Relaxed point defects in Sr11InSb9 (Iba2)

Each is one defect in a periodic cell, named by the atoms that it adds and removes. Nearby atoms may have rearranged, and its site needn't be the most stable one. Unless it was free, the lattice is the bulk crystal's, which may come from another functional.

One interstitial In atom (In5Sb36Sr44, charge -2, atomic moments summing to 0.4 μB), relaxed in r2SCAN+rVV10:
85
Lattice="-12.4231 0 0 0 -13.1304 0 0 0 17.5726" pbc="T T T"
Sr -6.206 -6.599 0.03
Sr -0.007 -0.032 0.107
Sr -0.945 -3.677 0.35
Sr -5.3 -10.226 0.38
Sr -11.535 -9.524 0.357
Sr -7.111 -2.92 0.402
Sr -10.101 -5.878 0.728
Sr -2.405 -7.347 0.78
Sr -8.488 -12.397 0.869
Sr -3.956 -0.763 0.902
Sb -7.84 -5.116 2.944
Sb -10.847 -11.64 2.974
Sb -4.66 -8.122 3.032
Sb -1.596 -1.544 3.023
Sr -2.133 -10.791 3.072
Sr -8.027 -8.869 3.119
Sb -12.325 -8.061 3.09
Sb -0.786 -5.32 3.09
Sr -10.394 -2.22 3.063
Sb -5.813 -11.779 3.177
Sr -4.337 -4.505 3.163
Sb -6.69 -1.383 3.21
Sr -10.518 -5.922 4.794
In -12.403 -0.032 4.998
Sr -3.926 -0.701 5.346
Sr -8.582 -12.431 5.438
In -6.784 -6.266 5.414
Sr -2.449 -7.402 5.479
Sr -11.402 -9.657 5.812
Sr -5.178 -10.068 5.903
Sr -1.151 -3.605 5.867
Sr -7.274 -2.909 6.039
Sb -10.497 -2.447 6.284
Sb -1.973 -11.184 6.367
Sb -8.196 -8.631 6.41
Sb -4.423 -4.739 6.503
In -9.045 -5.29 7.331
Sb -12.399 -6.622 7.439
Sb -6.185 -13.051 7.526
Sr -12.282 -0.091 8.29
Sb -10.24 -10.839 8.728
Sb -4.078 -8.752 8.74
Sb -2.012 -2.349 8.749
Sr -6.299 -6.413 8.962
Sr -0.981 -9.534 9.081
Sr -7.109 -10.139 9.174
Sr -11.356 -3.675 9.201
Sr -5.064 -2.78 9.212
Sb -8.055 -3.617 9.28
Sr -3.837 -12.315 9.592
Sr -2.237 -5.844 9.643
Sr -10.259 -7.459 9.719
Sr -8.315 -0.496 9.916
Sb -1.6 -11.575 11.914
Sr -10.581 -10.908 11.927
Sr -4.202 -8.814 11.942
Sb -7.816 -8.043 11.9
Sb -4.562 -5.009 11.931
Sr -1.914 -2.179 11.939
Sb -10.779 -1.511 11.942
Sb -6.471 -11.66 12.014
Sb -0.437 -7.982 11.953
Sb -11.97 -5.252 11.977
Sb -5.606 -1.246 12.045
Sr -8.223 -4.374 12.194
In -6.17 -6.56 13.882
In -12.416 -0.009 13.862
Sr -10.133 -7.394 14.244
Sr -2.302 -5.798 14.206
Sr -3.834 -12.318 14.309
Sr -8.539 -0.761 14.289
Sr -7.322 -10.14 14.707
Sr -1.106 -9.556 14.699
Sr -11.353 -3.592 14.68
Sr -5.077 -2.95 14.726
Sb -10.592 -11.298 15.257
Sb -4.363 -8.41 15.28
Sb -1.823 -1.842 15.271
Sb -8.068 -4.771 15.379
Sb -6.208 -13.128 16.308
Sb -0.033 -6.601 16.283
Sb -2.228 -10.897 17.386
Sb -10.216 -2.347 17.412
Sb -8.434 -8.906 17.476
Sb -4.051 -4.232 17.5

One interstitial Sb atom (In4Sb37Sr44, charge +1), relaxed in r2SCAN+rVV10:
85
Lattice="-12.4231 0 0 0 -13.1304 0 0 0 17.5726" pbc="T T T"
Sr -0.901 -3.597 0.332
Sr -5.304 -10.171 0.372
Sr -11.531 -9.492 0.382
Sr -7.141 -2.882 0.398
Sr -8.498 -12.399 0.874
Sr -2.241 -7.265 0.936
Sr -10.178 -5.813 0.853
Sr -3.937 -0.66 0.856
Sb -7.827 -5.021 3.046
Sb -10.846 -11.617 3.059
Sr -1.979 -10.874 3.108
Sr -8.205 -8.82 3.115
Sb -4.632 -8.053 3.062
Sr -4.236 -4.225 3.126
Sr -10.462 -2.241 3.08
Sb -1.601 -1.497 3.053
Sb -5.805 -11.717 3.169
Sb -11.989 -7.884 3.165
Sb -0.416 -5.147 3.166
Sb -6.64 -1.31 3.164
In -6.231 -6.531 4.969
In -12.416 -0.016 5.032
Sr -2.275 -7.299 5.33
Sr -8.544 -12.361 5.409
Sr -10.138 -5.722 5.414
Sr -3.901 -0.73 5.403
Sr -7.334 -2.954 5.84
Sr -5.082 -10.108 5.88
Sr -11.329 -9.556 5.857
Sr -1.085 -3.527 5.911
Sb -1.828 -11.282 6.438
Sb -8.037 -8.368 6.411
Sb -4.424 -4.699 6.399
Sb -10.592 -1.891 6.492
Sb -6.218 -13.087 7.472
Sb -0.022 -6.554 7.506
Sb -10.221 -10.831 8.647
Sb -8.44 -4.16 8.633
Sb -4.024 -8.84 8.682
Sr -6.281 -6.528 8.707
Sb -2.246 -2.278 8.674
Sr -12.422 -0.028 8.718
Sr -7.104 -10.24 9.081
Sr -0.899 -9.425 9.116
Sr -5.358 -2.813 9.069
Sr -2.652 -5.725 9.158
Sr -9.903 -7.421 9.281
Sr -11.614 -3.818 9.381
Sr -3.924 -12.355 9.615
Sr -8.556 -0.726 9.584
Sb -6.658 -11.718 11.931
Sb -1.601 -11.473 11.858
Sr -10.32 -10.965 11.889
Sr -4.374 -8.796 11.893
Sb -7.78 -8.158 11.851
Sb -12.337 -8.023 11.945
Sb -4.612 -4.99 11.884
Sr -7.944 -4.137 11.885
Sr -2.234 -2.133 11.91
Sb -10.895 -1.53 11.862
Sb -5.806 -1.327 11.94
Sb -10.677 -5.744 11.953
Sb -1.061 -5.35 11.984
In -0.045 -13.094 13.779
In -6.269 -6.542 13.805
Sr -3.896 -12.248 14.233
Sr -8.659 -0.854 14.323
Sr -11.446 -3.773 14.503
Sr -9.843 -7.5 14.584
Sr -7.315 -10.246 14.716
Sr -1.111 -9.432 14.686
Sr -2.754 -5.608 14.749
Sr -5.172 -2.82 14.738
Sb -10.622 -11.294 15.234
Sb -4.433 -8.42 15.224
Sb -1.871 -1.749 15.239
Sb -8.038 -4.665 15.28
Sb -0.042 -6.563 16.232
Sb -6.237 -13.094 16.277
Sb -10.248 -2.353 17.367
Sr -0.006 -13.11 17.534
Sb -2.204 -10.758 17.458
Sb -8.417 -8.883 17.485
Sr -6.232 -6.527 17.541
Sb -4.036 -4.17 17.518

One interstitial Sb atom (In4Sb37Sr44, charge +3), relaxed in r2SCAN+rVV10:
85
Lattice="-12.4231 0 0 0 -13.1304 0 0 0 17.5726" pbc="T T T"
Sr -0.002 -0.031 0.045
Sr -5.316 -10.212 0.403
Sr -11.54 -9.543 0.429
Sr -0.918 -3.663 0.389
Sr -7.108 -2.959 0.388
Sr -8.486 -12.458 0.887
Sr -2.311 -7.292 0.888
Sr -10.158 -5.885 0.89
Sr -3.956 -0.734 0.903
Sb -10.827 -11.642 3.088
Sr -1.986 -10.844 3.129
Sr -8.156 -8.875 3.138
Sb -4.634 -8.086 3.099
Sb -7.815 -5.032 3.069
Sr -4.223 -4.305 3.111
Sr -10.4 -2.308 3.106
Sb -1.571 -1.547 3.06
Sb -5.809 -11.792 3.185
Sb -12.059 -7.97 3.185
Sb -0.475 -5.235 3.164
Sb -6.656 -1.409 3.203
In -6.223 -6.529 4.999
In -12.416 -0.041 4.984
Sr -10.228 -5.907 5.196
Sr -3.926 -0.753 5.325
Sr -8.495 -12.43 5.375
Sr -2.296 -7.327 5.441
Sr -5.106 -10.102 5.875
Sr -11.28 -9.586 5.9
Sr -1.091 -3.588 5.884
Sr -7.35 -3.01 5.964
Sb -1.788 -11.332 6.434
Sb -4.388 -4.731 6.43
Sb -10.55 -1.845 6.437
Sb -8.052 -8.253 6.483
Sb -6.181 -13.066 7.485
Sb -12.357 -6.526 7.497
Sr -12.32 -13.127 8.716
Sb -4.002 -8.779 8.656
Sb -2.005 -2.339 8.694
Sb -10.201 -10.754 8.757
Sr -6.215 -6.472 8.801
Sr -5.044 -2.69 8.915
Sr -7.071 -10.154 9.105
Sr -0.915 -9.448 9.105
Sr -11.443 -3.662 9.143
Sb -8.161 -3.871 9.209
Sr -3.674 -12.233 9.314
Sr -2.291 -5.804 9.576
Sr -10.226 -7.474 9.661
Sr -8.493 -0.503 9.673
Sb -6.773 -2.936 11.732
Sb -4.856 -0.887 11.824
Sb -6.444 -11.705 11.918
Sb -1.618 -11.595 11.898
Sr -4.216 -8.995 11.91
Sb -7.88 -8.198 11.915
Sb -4.672 -4.923 11.889
Sr -1.788 -2.259 11.907
Sb -10.791 -1.522 11.905
Sr -10.536 -10.87 11.965
Sb -0.549 -7.969 11.969
Sb -12.25 -5.208 11.957
Sr -9.023 -4.966 12.209
In -6.266 -6.629 13.838
In -0.003 -0.007 13.838
Sr -2.413 -5.766 14.348
Sr -3.684 -12.22 14.533
Sr -8.744 -0.959 14.459
Sr -10.013 -7.673 14.594
Sr -7.278 -10.314 14.722
Sr -1.118 -9.494 14.741
Sr -5.088 -2.869 14.736
Sr -11.433 -3.695 14.764
Sb -4.395 -8.423 15.241
Sb -10.604 -11.315 15.283
Sb -8.083 -4.819 15.339
Sb -1.814 -1.834 15.281
Sb -0.03 -6.599 16.314
Sb -6.226 -0.052 16.252
Sb -2.222 -10.832 17.483
Sb -8.428 -8.95 17.49
Sb -4.015 -4.25 17.46
Sb -10.212 -2.362 17.451
Sr -6.212 -6.599 17.554

One interstitial Sb atom (In4Sb37Sr44, charge -1), relaxed in r2SCAN+rVV10:
85
Lattice="-12.4231 0 0 0 -13.1304 0 0 0 17.5726" pbc="T T T"
Sr 0 -0.03 0.003
Sr -7.104 -2.97 0.327
Sr -5.305 -10.229 0.402
Sr -11.502 -9.526 0.414
Sr -0.912 -3.68 0.395
Sr -3.948 -0.771 0.838
Sr -8.45 -12.446 0.935
Sr -2.292 -7.289 0.892
Sr -10.115 -5.905 0.87
Sb -10.825 -11.657 3.092
Sr -1.991 -10.892 3.149
Sr -8.165 -8.831 3.144
Sb -4.615 -8.102 3.102
Sb -7.806 -5.057 3.096
Sr -4.254 -4.32 3.109
Sr -10.425 -2.33 3.147
Sb -1.612 -1.541 3.079
Sb -5.763 -11.824 3.19
Sb -12.006 -7.959 3.198
Sb -0.407 -5.238 3.189
Sb -6.622 -1.431 3.185
In -0.005 -0.042 5.031
In -6.195 -6.555 5.063
Sr -8.484 -12.395 5.406
Sr -2.353 -7.348 5.477
Sr -10.057 -5.813 5.493
Sr -3.916 -0.855 5.477
Sr -5.115 -10.168 5.892
Sr -11.295 -9.577 5.904
Sr -1.09 -3.618 5.89
Sr -7.28 -3.012 5.965
Sb -1.826 -11.323 6.457
Sb -8.023 -8.449 6.462
Sb -4.367 -4.665 6.507
Sb -10.597 -1.869 6.468
Sb -12.419 -6.606 7.495
Sb -6.226 -0.028 7.556
Sb -3.946 -8.824 8.583
Sb -8.505 -4.394 8.592
Sb -10.208 -10.844 8.699
Sb -2.247 -2.4 8.663
Sr -0.049 -0.04 8.748
Sr -6.18 -6.556 8.763
Sr -0.858 -9.468 9.124
Sr -7.067 -10.273 9.186
Sr -11.573 -3.716 9.155
Sr -3.736 -12.251 9.417
Sr -8.779 -0.815 9.396
Sr -5.433 -2.822 9.474
Sr -10.131 -7.386 9.613
Sr -2.299 -5.834 9.62
Sb -1.531 -11.515 11.869
Sr -10.485 -10.913 11.915
Sr -4.011 -8.762 11.893
Sb -7.822 -8.208 11.883
Sb -4.596 -5.167 11.866
Sr -8.436 -4.7 11.898
Sr -1.859 -2.322 11.912
Sb -10.974 -1.518 11.869
Sb -5.991 -11.411 11.978
Sb -0.386 -7.996 11.972
Sb -12.011 -5.257 11.974
Sb -7.285 -1.811 12.041
Sb -4.702 -0.812 11.996
In -0.076 -13.124 13.818
In -6.212 -6.645 13.822
Sr -10.105 -7.487 14.283
Sr -2.381 -5.734 14.303
Sr -3.684 -12.157 14.502
Sr -5.285 -2.885 14.476
Sr -8.909 -0.884 14.592
Sr -7.269 -10.254 14.675
Sr -1.087 -9.488 14.738
Sr -11.35 -3.688 14.709
Sb -10.631 -11.255 15.252
Sb -4.354 -8.404 15.297
Sb -8.092 -4.899 15.307
Sb -1.833 -1.863 15.307
Sb -6.246 -0.016 16.25
Sb -0.008 -6.599 16.312
Sb -4.027 -4.215 17.425
Sb -2.188 -10.816 17.512
Sb -8.394 -8.972 17.516
Sr -6.195 -6.606 17.51
Sb -10.228 -2.374 17.503

One interstitial Sb atom (In4Sb37Sr44, charge -3), relaxed in r2SCAN+rVV10:
85
Lattice="-12.4231 0 0 0 -13.1304 0 0 0 17.5726" pbc="T T T"
Sr -0.008 -0.041 0.08
Sr -5.271 -10.252 0.308
Sr -11.534 -9.525 0.384
Sr -0.937 -3.674 0.363
Sr -7.153 -2.982 0.424
Sr -2.314 -7.304 0.766
Sr -8.495 -12.44 0.886
Sr -10.145 -5.867 0.853
Sr -3.963 -0.792 0.884
Sb -4.507 -8.233 2.829
Sr -7.852 -8.714 2.92
Sb -10.926 -11.734 2.965
Sr -2.123 -10.802 3.037
Sb -7.825 -5.188 3.035
Sb -1.633 -1.605 3.045
Sb -5.741 -11.875 3.097
Sb -12.259 -8.039 3.121
Sb -0.613 -5.262 3.143
Sr -10.429 -2.339 3.121
Sr -4.395 -4.511 3.164
Sb -6.688 -1.475 3.206
In -0.089 -0.047 4.945
Sr -10.365 -6.143 5.03
Sr -8.463 -12.427 5.259
Sr -4.014 -0.881 5.402
Sr -2.541 -7.271 5.465
In -5.96 -6.871 5.692
Sr -5.127 -10.136 5.807
Sr -11.434 -9.72 5.86
Sb -8.282 -9.176 5.928
Sr -1.132 -3.575 5.937
Sr -7.447 -3.325 5.922
Sb -1.915 -11.37 6.414
Sb -4.302 -4.379 6.437
Sb -10.624 -1.753 6.431
Sb -8.352 -6.563 7.413
Sb -6.238 -13.02 7.497
Sb -0.087 -6.544 7.473
Sr -12.415 -13.055 8.709
Sb -4.12 -8.774 8.682
Sb -2.081 -2.264 8.826
Sb -10.396 -10.65 8.893
Sr -7.288 -9.942 8.976
Sb -8.265 -3.876 9.029
Sr -1.011 -9.4 9.117
Sr -11.441 -3.598 9.128
Sr -5.225 -2.689 9.099
Sr -6.059 -6.307 9.508
Sr -3.96 -12.293 9.62
Sr -2.266 -5.7 9.646
Sr -8.473 -0.502 9.707
Sr -10.341 -7.214 9.859
Sb -6.619 -11.621 11.908
Sb -1.65 -11.529 11.908
Sr -4.187 -8.895 11.933
Sb -7.807 -8.011 11.94
Sb -10.803 -1.479 11.924
Sr -10.53 -10.824 12.006
Sb -0.518 -7.86 12.001
Sb -12.068 -5.114 11.995
Sb -4.543 -4.828 12.003
Sr -1.973 -2.18 11.973
Sb -5.764 -1.231 12.012
Sr -8.19 -4.067 12.113
In -6.174 -6.5 13.834
In -0.024 -13.09 13.854
Sr -8.543 -0.678 14.244
Sr -3.87 -12.314 14.281
Sr -10.082 -7.301 14.265
Sr -2.32 -5.746 14.256
Sr -7.295 -10.125 14.669
Sr -1.096 -9.51 14.7
Sr -11.338 -3.542 14.706
Sr -5.11 -2.882 14.755
Sb -4.351 -8.381 15.23
Sb -10.589 -11.274 15.287
Sb -8.05 -4.722 15.319
Sb -1.842 -1.823 15.282
Sb -12.414 -6.551 16.274
Sb -6.225 -0.001 16.298
Sb -2.207 -10.909 17.337
Sb -8.457 -8.876 17.369
Sr -6.17 -6.604 17.535
Sb -4.038 -4.221 17.497
Sb -10.233 -2.345 17.461

One interstitial Sb atom (In4Sb37Sr44, charge +2, atomic moments summing to 0.4 μB), relaxed in r2SCAN+rVV10:
85
Lattice="-12.4231 0 0 0 -13.1304 0 0 0 17.5726" pbc="T T T"
Sr -12.416 -0.009 0.071
Sr -5.323 -10.194 0.403
Sr -11.53 -9.513 0.415
Sr -0.911 -3.65 0.405
Sr -7.117 -2.972 0.383
Sr -8.484 -12.451 0.9
Sr -2.289 -7.274 0.922
Sr -10.154 -5.887 0.886
Sr -3.965 -0.724 0.935
Sb -10.838 -11.633 3.076
Sr -1.992 -10.853 3.146
Sr -8.211 -8.844 3.124
Sb -4.644 -8.093 3.089
Sb -7.82 -5.068 3.083
Sr -4.247 -4.314 3.134
Sr -10.424 -2.315 3.133
Sb -1.584 -1.527 3.074
Sb -5.801 -11.785 3.189
Sb -12.009 -7.947 3.196
Sb -0.41 -5.221 3.188
Sb -6.65 -1.393 3.186
In -6.234 -6.574 5.028
In -12.414 -0.028 5.01
Sr -8.509 -12.391 5.406
Sr -2.331 -7.338 5.427
Sr -10.131 -5.825 5.43
Sr -3.936 -0.785 5.377
Sr -5.117 -10.127 5.89
Sr -11.313 -9.579 5.9
Sr -1.116 -3.594 5.877
Sr -7.33 -3.029 5.906
Sb -1.815 -11.317 6.439
Sb -8.055 -8.43 6.464
Sb -4.391 -4.732 6.466
Sb -10.586 -1.854 6.456
Sb -0.038 -6.577 7.507
Sb -6.214 -0.007 7.523
Sb -10.207 -10.822 8.719
Sb -4.007 -8.82 8.672
Sr -6.248 -6.559 8.734
Sb -8.462 -4.285 8.683
Sb -2.155 -2.363 8.685
Sr -12.384 -0.026 8.703
Sr -0.897 -9.443 9.118
Sr -11.557 -3.719 9.103
Sr -5.269 -2.795 9.111
Sr -7.086 -10.27 9.167
Sr -3.669 -12.249 9.276
Sr -8.621 -0.838 9.512
Sr -10.149 -7.41 9.556
Sr -2.361 -5.821 9.623
Sb -1.585 -11.555 11.903
Sr -10.506 -10.866 11.93
Sr -4.208 -8.991 11.922
Sb -7.887 -8.214 11.885
Sr -8.731 -4.752 11.938
Sb -4.865 -4.82 11.924
Sr -1.692 -2.321 11.917
Sb -10.809 -1.526 11.897
Sb -4.496 -0.764 11.933
Sb -6.264 -11.721 11.963
Sb -0.517 -7.959 11.978
Sb -12.125 -5.227 11.964
Sb -6.691 -2.402 12.029
In -12.414 -13.116 13.827
In -6.301 -6.626 13.819
Sr -2.413 -5.754 14.309
Sr -10.076 -7.537 14.405
Sr -8.731 -0.992 14.496
Sr -3.631 -12.154 14.617
Sr -7.29 -10.285 14.689
Sr -1.094 -9.465 14.753
Sr -11.357 -3.72 14.76
Sr -5.026 -2.795 14.784
Sb -4.398 -8.391 15.24
Sb -10.588 -11.3 15.275
Sb -8.094 -4.832 15.3
Sb -1.749 -1.825 15.304
Sb -0.04 -6.584 16.311
Sb -6.214 -0.019 16.274
Sb -2.209 -10.798 17.506
Sb -8.43 -8.941 17.457
Sr -6.223 -6.591 17.534
Sb -4.008 -4.257 17.483
Sb -10.213 -2.349 17.479

One interstitial Sb atom (In4Sb37Sr44, charge -2, atomic moments summing to 0.4 μB), relaxed in r2SCAN+rVV10:
85
Lattice="-12.4231 0 0 0 -13.1304 0 0 0 17.5726" pbc="T T T"
Sr -0.009 -0.033 0.061
Sr -5.285 -10.244 0.327
Sr -11.543 -9.523 0.373
Sr -0.933 -3.673 0.359
Sr -7.141 -2.966 0.42
Sr -2.33 -7.316 0.792
Sr -10.147 -5.869 0.843
Sr -8.508 -12.456 0.869
Sr -3.955 -0.771 0.883
Sr -7.963 -8.831 2.913
Sb -4.551 -8.201 2.93
Sb -10.91 -11.721 2.975
Sb -7.822 -5.187 3.045
Sb -5.748 -11.872 3.113
Sr -2.104 -10.818 3.062
Sb -12.237 -8.039 3.123
Sb -0.61 -5.269 3.14
Sr -10.445 -2.315 3.121
Sb -1.636 -1.61 3.058
Sr -4.328 -4.452 3.181
Sb -6.673 -1.472 3.219
Sr -10.381 -6.103 5.049
In -0.079 -0.047 4.952
Sr -8.461 -12.418 5.279
In -6.257 -6.696 5.29
Sr -3.987 -0.884 5.424
Sr -2.493 -7.308 5.481
Sr -5.11 -10.166 5.838
Sr -11.394 -9.692 5.858
Sr -1.136 -3.605 5.931
Sb -8.202 -9.115 5.965
Sr -7.45 -3.261 5.954
Sb -1.889 -11.363 6.425
Sb -10.625 -1.768 6.427
Sb -4.338 -4.56 6.493
Sb -8.358 -6.476 7.43
Sb -6.228 -13.039 7.498
Sb -0.076 -6.552 7.486
Sr -12.407 -13.079 8.717
Sb -4.099 -8.784 8.671
Sb -2.11 -2.286 8.776
Sb -10.36 -10.671 8.855
Sr -7.259 -9.935 9.018
Sb -8.267 -3.857 9.04
Sr -0.99 -9.41 9.12
Sr -11.442 -3.616 9.115
Sr -5.233 -2.705 9.121
Sr -6.024 -6.301 9.452
Sr -3.959 -12.3 9.629
Sr -2.26 -5.728 9.656
Sr -8.467 -0.504 9.713
Sr -10.326 -7.219 9.869
Sb -6.609 -11.627 11.911
Sb -1.633 -11.545 11.899
Sr -4.183 -8.882 11.931
Sb -7.797 -7.996 11.938
Sb -10.81 -1.485 11.91
Sr -10.529 -10.82 11.989
Sb -0.512 -7.867 12.003
Sb -12.064 -5.118 11.994
Sb -4.542 -4.841 11.999
Sr -1.972 -2.196 11.955
Sb -5.75 -1.234 12.011
Sr -8.182 -4.094 12.119
In -0.017 -13.099 13.845
In -6.172 -6.497 13.844
Sr -8.536 -0.678 14.228
Sr -3.871 -12.315 14.272
Sr -10.093 -7.302 14.264
Sr -2.321 -5.743 14.259
Sr -7.295 -10.12 14.662
Sr -1.107 -9.517 14.705
Sr -11.335 -3.542 14.708
Sr -5.101 -2.887 14.754
Sb -4.355 -8.379 15.245
Sb -10.594 -11.278 15.277
Sb -8.05 -4.722 15.328
Sb -1.836 -1.818 15.274
Sb -6.223 -13.125 16.298
Sb -0.006 -6.559 16.287
Sb -2.215 -10.887 17.375
Sb -8.461 -8.87 17.362
Sr -6.188 -6.589 17.544
Sb -4.039 -4.219 17.511
Sb -10.23 -2.35 17.474

Sr in place of one In atom (In3Sb36Sr45, charge +1), relaxed in r2SCAN+rVV10:
84
Lattice="-12.4231 0 0 0 -13.1304 0 0 0 17.5726" pbc="T T T"
Sr -0.031 -13.106 0.05
Sr -7.139 -2.917 0.336
Sr -5.339 -10.216 0.365
Sr -11.515 -9.484 0.369
Sr -0.942 -3.604 0.381
Sr -2.286 -7.251 0.847
Sr -8.554 -12.402 0.9
Sr -10.159 -5.828 0.865
Sr -3.943 -0.726 0.887
Sb -4.65 -8.071 3.012
Sb -7.815 -5.021 3.03
Sb -5.87 -11.811 3.121
Sr -2.054 -10.785 3.11
Sr -8.309 -8.841 3.079
Sr -4.204 -4.234 3.09
Sr -10.542 -2.228 3.135
Sb -10.902 -11.528 3.165
Sb -12.014 -7.897 3.153
Sb -0.454 -5.174 3.155
Sb -6.698 -1.428 3.167
Sb -1.666 -1.442 3.178
In -6.223 -6.525 4.914
Sr -2.294 -7.32 5.346
Sr -4.093 -0.739 5.312
Sr -8.558 -12.506 5.368
Sr -10.149 -5.66 5.381
Sr -0.121 -12.998 5.687
Sr -5.375 -10.063 5.72
Sr -11.229 -9.349 5.933
Sr -1.144 -3.623 5.907
Sr -7.326 -3.056 5.95
Sb -8.055 -8.268 6.433
Sb -4.38 -4.787 6.408
Sb -10.451 -2.107 6.396
Sb -2.279 -10.705 6.602
Sb -12.402 -6.574 7.503
Sb -6.246 -0.024 7.505
Sb -10.303 -11.006 8.584
Sb -3.905 -9.15 8.565
Sr -6.098 -6.631 8.677
Sb -2.128 -2.226 8.673
Sb -8.287 -4.346 8.814
Sr -7.21 -10.317 9.051
Sr -11.414 -3.665 9.075
Sr -5.238 -2.975 9.134
Sr -0.742 -9.467 9.236
Sr -8.471 -0.853 9.631
Sr -12.397 -0.068 9.562
Sr -3.97 -12.501 9.683
Sr -10.057 -7.191 9.655
Sr -2.151 -5.819 9.692
Sb -7.734 -8.171 11.817
Sb -4.566 -5.158 11.806
Sb -6.624 -11.785 11.938
Sb -1.626 -11.561 11.918
Sr -10.286 -10.806 11.925
Sr -4.177 -8.904 11.91
Sb -10.773 -1.62 11.944
Sb -0.362 -7.911 11.994
Sb -11.972 -5.17 11.955
Sr -8.112 -4.316 11.954
Sr -2.045 -2.401 11.955
Sb -5.794 -1.403 11.957
In -6.185 -6.618 13.799
In -12.414 -0.011 13.801
Sr -10.063 -7.362 14.234
Sr -2.31 -5.821 14.239
Sr -3.897 -12.368 14.265
Sr -8.532 -0.8 14.27
Sr -7.299 -10.198 14.706
Sr -1.078 -9.541 14.709
Sr -11.308 -3.63 14.737
Sr -5.098 -2.985 14.698
Sb -10.595 -11.305 15.227
Sb -4.365 -8.44 15.225
Sb -8.022 -4.765 15.232
Sb -1.828 -1.826 15.234
Sb -12.405 -6.565 16.279
Sb -6.231 -0.002 16.312
Sb -8.426 -8.878 17.438
Sb -2.227 -10.779 17.471
Sr -6.208 -6.575 17.537
Sb -4.017 -4.25 17.453
Sb -10.242 -2.3 17.474

Sr in place of one In atom (In3Sb36Sr45, charge +3), loosely relaxed in r2SCAN+rVV10:
84
Lattice="-12.4231 0 0 0 -13.1304 0 0 0 17.5726" pbc="T T T"
Sr -5.312 -10.204 0.33
Sr -7.108 -2.919 0.336
Sr -11.5 -9.516 0.386
Sr -0.922 -3.621 0.385
Sr -2.272 -7.277 0.848
Sr -10.153 -5.857 0.844
Sr -8.534 -12.402 0.913
Sr -3.884 -0.73 0.909
Sb -4.64 -8.085 2.991
Sb -7.79 -5.043 2.991
Sb -5.803 -11.761 3.107
Sr -1.94 -10.866 3.144
Sr -8.288 -8.856 3.066
Sr -4.136 -4.269 3.067
Sr -10.487 -2.262 3.141
Sb -6.618 -1.36 3.108
Sb -11.991 -7.925 3.152
Sb -0.426 -5.2 3.155
Sb -10.879 -11.656 3.293
Sb -1.544 -1.469 3.294
In -6.213 -6.564 4.871
Sr -8.426 -12.484 5.327
Sr -2.28 -7.386 5.319
Sr -10.144 -5.75 5.324
Sr -3.991 -0.641 5.326
Sr -5.347 -10.029 5.721
Sr -7.07 -3.096 5.712
Sr -11.219 -9.394 5.916
Sr -1.211 -3.739 5.919
Sr -12.421 -0.003 6.051
Sb -8.06 -8.265 6.424
Sb -4.367 -4.869 6.423
Sb -2.262 -10.707 6.565
Sb -10.155 -2.429 6.583
Sb -0.004 -6.569 7.489
Sb -6.209 -0.001 7.491
Sb -3.919 -9.081 8.542
Sb -8.511 -4.046 8.525
Sb -10.339 -11.1 8.553
Sb -2.085 -2.03 8.552
Sr -6.212 -6.564 8.66
Sr -7.239 -10.283 9.025
Sr -5.182 -2.851 9.024
Sr -0.766 -9.498 9.204
Sr -11.665 -3.644 9.209
Sr -3.969 -12.4 9.666
Sr -10.191 -7.2 9.663
Sr -2.237 -5.943 9.663
Sr -8.446 -0.725 9.673
Sr -0.001 -0.002 9.813
Sb -7.761 -8.049 11.707
Sb -4.67 -5.1 11.696
Sb -6.623 -11.753 11.92
Sr -10.272 -10.748 11.935
Sr -4.219 -8.905 11.895
Sr -8.207 -4.224 11.892
Sr -2.163 -2.385 11.932
Sb -5.799 -1.38 11.92
Sb -1.665 -11.491 11.978
Sb -0.398 -7.944 11.98
Sb -12.033 -5.199 11.981
Sb -10.759 -1.643 11.981
In -6.217 -6.569 13.743
In -0.004 0 13.807
Sr -10.076 -7.351 14.234
Sr -2.357 -5.778 14.242
Sr -3.889 -12.342 14.3
Sr -8.541 -0.79 14.31
Sr -7.305 -10.192 14.705
Sr -1.104 -9.504 14.747
Sr -11.331 -3.633 14.746
Sr -5.127 -2.943 14.706
Sb -10.593 -11.292 15.219
Sb -4.4 -8.395 15.177
Sb -8.033 -4.734 15.175
Sb -1.837 -1.841 15.218
Sb -6.212 -13.129 16.328
Sb -0.002 -6.57 16.264
Sb -8.425 -8.886 17.432
Sb -3.997 -4.249 17.432
Sb -2.199 -10.802 17.5
Sr -6.214 -6.565 17.508
Sb -10.22 -2.333 17.496
Sr -12.421 -0.001 17.538
